Relaxed point defects in Zr2AlC (P63/mmc)

Each is one defect in a periodic cell, named by the atoms that it adds and removes. Nearby atoms may have rearranged, and its site needn't be the most stable one. Unless it was free, the lattice is the bulk crystal's, which may come from another functional.

One Al vacancy (Al17C18Zr36), relaxed in r2SCAN:
71
Lattice="-9.9555 0 0 4.9778 -8.6218 0 0 0 14.5832" pbc="T T T"
C -1.674 -8.613 0.005
C 1.674 -8.613 0.005
C -4.978 -2.891 0.005
C -4.978 -8.617 0.054
C -6.633 -5.75 0.054
C -3.322 -5.75 0.054
Zr -3.283 -7.684 1.298
Zr 0 -7.663 1.256
Zr 3.283 -7.684 1.298
Zr -1.652 -4.786 1.279
Zr 1.652 -4.786 1.279
Zr -4.978 -4.749 1.298
Zr -6.638 -1.917 1.256
Zr -3.318 -1.917 1.256
Zr 0 -1.924 1.279
Al -1.484 -6.693 3.646
Al 1.484 -6.693 3.646
Al 0 -3.832 3.646
Al -6.735 -3.686 3.646
Al -3.22 -3.686 3.646
Al -8.22 -1.116 3.646
Al -1.736 -1.116 3.646
Al -4.978 -0.958 3.646
Zr -3.283 -7.684 5.994
Zr 0 -7.663 6.036
Zr 3.283 -7.684 5.994
Zr -1.652 -4.786 6.012
Zr 1.652 -4.786 6.012
Zr -4.978 -4.749 5.994
Zr -6.638 -1.917 6.036
Zr -3.318 -1.917 6.036
Zr 0 -1.924 6.012
C -4.978 -8.617 7.238
C -6.633 -5.75 7.238
C -3.322 -5.75 7.238
C -1.674 -8.613 7.287
C 1.674 -8.613 7.287
C 0 -5.746 7.297
C -4.978 -2.891 7.287
C -1.657 -2.875 7.297
C 1.657 -2.875 7.297
Zr -4.978 -6.706 8.498
Zr -1.667 -6.7 8.547
Zr 1.667 -6.7 8.547
Zr -6.638 -3.841 8.547
Zr -3.317 -3.841 8.547
Zr -8.305 -0.954 8.547
Zr -1.651 -0.954 8.547
Zr 0 -3.832 8.554
Zr -4.978 -0.958 8.554
Al -3.352 -7.644 10.937
Al 0 -7.649 10.937
Al 3.352 -7.644 10.937
Al -4.978 -4.829 10.937
Al -1.683 -4.803 10.937
Al 1.683 -4.803 10.937
Al -6.65 -1.923 10.937
Al -3.305 -1.923 10.937
Al 0 -1.889 10.937
Zr -1.667 -6.7 13.328
Zr 1.667 -6.7 13.328
Zr -6.638 -3.841 13.328
Zr -3.317 -3.841 13.328
Zr 0 -3.832 13.321
Zr -8.305 -0.954 13.328
Zr -4.978 -0.958 13.32
Zr -1.651 -0.954 13.328
Zr -4.978 -6.706 13.377
C 0 -5.746 14.578
C -1.657 -2.875 14.578
C 1.657 -2.875 14.578
